Relaxed surfaces of ZnTa2O6 (P-3)

Miller indices refer to the conventional cell with roughly a = 5.3 Å, c = 4.4 Å. A slab's termination, or an adsorbate's site, needn't be the most stable one. Unless it was free, the lattice is the bulk crystal's, which may come from another functional.

A (0001) slab (36 O, 12 Ta and 6 Zn atoms), relaxed in r2SCAN:
54
Lattice="5.1847 0 0 0 8.9801 0 0 0 28.3204" pbc="T T F"
Zn 0.031 0.005 8.311
O 4.565 4.51 8.53
O 1.892 0.013 8.615
O 4.216 1.588 8.591
O 1.61 2.698 8.58
O 1.589 6.279 8.574
O 4.231 7.396 8.593
Ta 0.013 3.033 9.525
Ta 0.023 5.952 9.616
Ta 2.56 7.449 9.74
Ta 2.552 1.538 9.825
O 3.394 0 10.736
O 3.5 2.971 10.691
O 0.816 4.484 10.674
O 3.489 6.027 10.691
O 0.868 1.553 10.76
O 0.886 7.437 10.758
Zn 2.595 4.494 11.89
Zn 5.178 8.977 11.966
O 1.827 0.013 13.129
O 4.255 1.562 13.111
O 1.701 2.902 13.104
O 4.412 4.502 13.083
O 1.68 6.068 13.103
O 4.276 7.404 13.11
Ta 0.002 2.993 14.041
Ta 2.59 7.485 14.1
Ta 0.003 5.985 14.221
Ta 2.59 1.497 14.28
O 0.891 1.588 15.216
O 3.522 2.928 15.209
O 0.766 4.477 15.192
O 3.501 6.066 15.211
O 0.912 7.403 15.217
O 3.365 8.968 15.237
Zn 2.599 4.493 16.355
Zn 5.182 8.976 16.431
O 1.776 0.006 17.646
O 4.277 1.519 17.629
O 1.725 2.937 17.56
O 4.383 4.49 17.585
O 1.706 6.033 17.563
O 4.288 7.443 17.63
Ta 0.04 2.953 18.495
Ta 0.032 6.021 18.581
Ta 2.57 7.519 18.705
Ta 2.579 1.457 18.796
O 0.982 1.792 19.741
O 3.561 2.903 19.73
O 0.701 4.477 19.705
O 3.546 6.074 19.727
O 1.003 7.191 19.747
O 3.212 8.96 19.791
Zn 2.562 4.485 20.009

A (0001) slab (18 O, 6 Ta and 3 Zn atoms), relaxed in r2SCAN with the first 9 atoms held:
27
Lattice="5.1847 0 0 -2.5923 4.49 0 0 0 27.1363" pbc="T T F"
O 1.817 0.02 11.923
O 4.258 1.564 11.923
O 1.701 2.906 11.923
Ta 0 2.993 12.841
Ta 2.592 1.497 13.111
O 0.891 1.584 14.029
O -1.666 2.926 14.029
O 0.775 4.47 14.029
Zn 0 0 15.213
O 1.927 0.009 7.392
O 4.213 1.665 7.392
O 1.636 2.817 7.392
Ta 0 2.993 8.35
Ta 2.592 1.497 8.406
O 0.895 1.564 9.532
O -1.685 2.933 9.532
O 0.79 4.483 9.532
Zn 0 0 10.415
O 1.753 0.005 16.574
O 4.304 1.515 16.574
O 1.72 2.97 16.574
Ta 2.592 1.497 17.549
Ta 0 2.993 17.506
O 0.939 1.638 18.72
O -1.644 2.858 18.72
O 0.704 4.485 18.72
Zn 0 0 19.039
